Relaxed crystal structures

SrAl4O7 (P63/m), relaxed in r2SCAN:
{"group": "P6_3/m", "cell": {"a": 4.865, "c": 13.116}, "sites": [["Sr", "2c", "1/3", "2/3", 0.25], ["Al", "4e", 0, 0, 0.1172], ["Al", "4f", "1/3", "2/3", 0.5056], ["O", "2a", 0, 0, 0.25], ["O", "12i", 0.0075, 0.3532, 0.0812]]}

SrGa4O7 (P63/m), relaxed in r2SCAN:
{"group": "P6_3/m", "cell": {"a": 5.057, "c": 13.432}, "sites": [["Sr", "2c", "1/3", "2/3", 0.25], ["Ga", "4e", 0, 0, 0.115], ["Ga", "4f", "1/3", "2/3", 0.5075], ["O", "2a", 0, 0, 0.25], ["O", "12i", 0.0104, 0.3602, 0.0834]]}

RaGa4O7 (P63/m), relaxed in r2SCAN:
{"group": "P6_3/m", "cell": {"a": 5.097, "c": 13.859}, "sites": [["Ra", "2c", "1/3", "2/3", 0.25], ["Ga", "4e", 0, 0, 0.1147], ["Ga", "4f", "1/3", "2/3", 0.5065], ["O", "2a", 0, 0, 0.25], ["O", "12i", 0.0061, 0.3533, 0.0797]]}

BaGa4O7 (P-31c), relaxed in r2SCAN:
{"group": "P-31c", "cell": {"a": 5.08, "c": 13.712}, "sites": [["Ba", "2c", "1/3", "2/3", 0.25], ["Ga", "4e", 0, 0, 0.115], ["Ga", "4f", "1/3", "2/3", 0.5067], ["O", "2a", 0, 0, 0.25], ["O", "12i", 0.0076, 0.3557, 0.081]]}

BaGa4O7 (P312), relaxed in r2SCAN:
{"group": "P312", "cell": {"a": 5.073, "c": 6.875}, "sites": [["Ba", "1d", "1/3", "2/3", 0.5], ["Ga", "1c", "1/3", "2/3", 0], ["Ga", "1e", "2/3", "1/3", 0], ["Ga", "2g", 0, 0, 0.2303], ["O", "1b", 0, 0, 0.5], ["O", "6l", 0.0026, 0.3536, 0.1621]]}

MgAl4O7 (C2/c), relaxed in HSEsol:
{"group": "C2/c", "cell": {"a": 12.283, "b": 8.634, "c": 5.229, "beta": 106.44}, "sites": [["Mg", "4e", 0, 0.2107, 0.25], ["Al", "8f", 0.1192, 0.4378, 0.7034], ["Al", "8f", 0.1512, 0.0837, 0.8289], ["O", "4e", 0, 0.4595, 0.25], ["O", "8f", 0.1063, 0.2439, 0.6243], ["O", "8f", 0.1079, 0.0779, 0.12], ["O", "8f", 0.1984, 0.4426, 0.0483]]}

CaGa4O7 (P21/m), relaxed in r2SCAN:
{"group": "P2_1/m", "cell": {"a": 5.035, "b": 13.168, "c": 5.061, "beta": 119.63}, "sites": [["Ca", "2e", 0.6851, 0.25, 0.3014], ["Ga", "4f", -0.0004, 0.1155, -0.0029], ["Ga", "4f", 0.6669, 0.5084, 0.334], ["O", "2e", 0.9557, 0.25, 1.0227], ["O", "4f", 0.3653, 0.0893, 0.0097], ["O", "4f", 0.652, 0.0837, 0.6377], ["O", "4f", 0.9862, 0.0831, 0.3467]]}

BaAl4O7 (Pmn21), relaxed in r2SCAN:
{"group": "Pmn2_1", "cell": {"a": 12.825, "b": 5.151, "c": 4.902}, "sites": [["Ba", "2a", 0, 0.3225, 0], ["Al", "4b", 0.3812, 0.1794, -0.0202], ["Al", "4b", 0.2505, 0.678, 0.9705], ["O", "2a", 0, 0.7035, 0.3663], ["O", "4b", 0.3635, 0.8516, 0.9073], ["O", "4b", 0.3676, 0.2351, 0.3283], ["O", "4b", 0.2232, 0.6358, 0.3254]]}
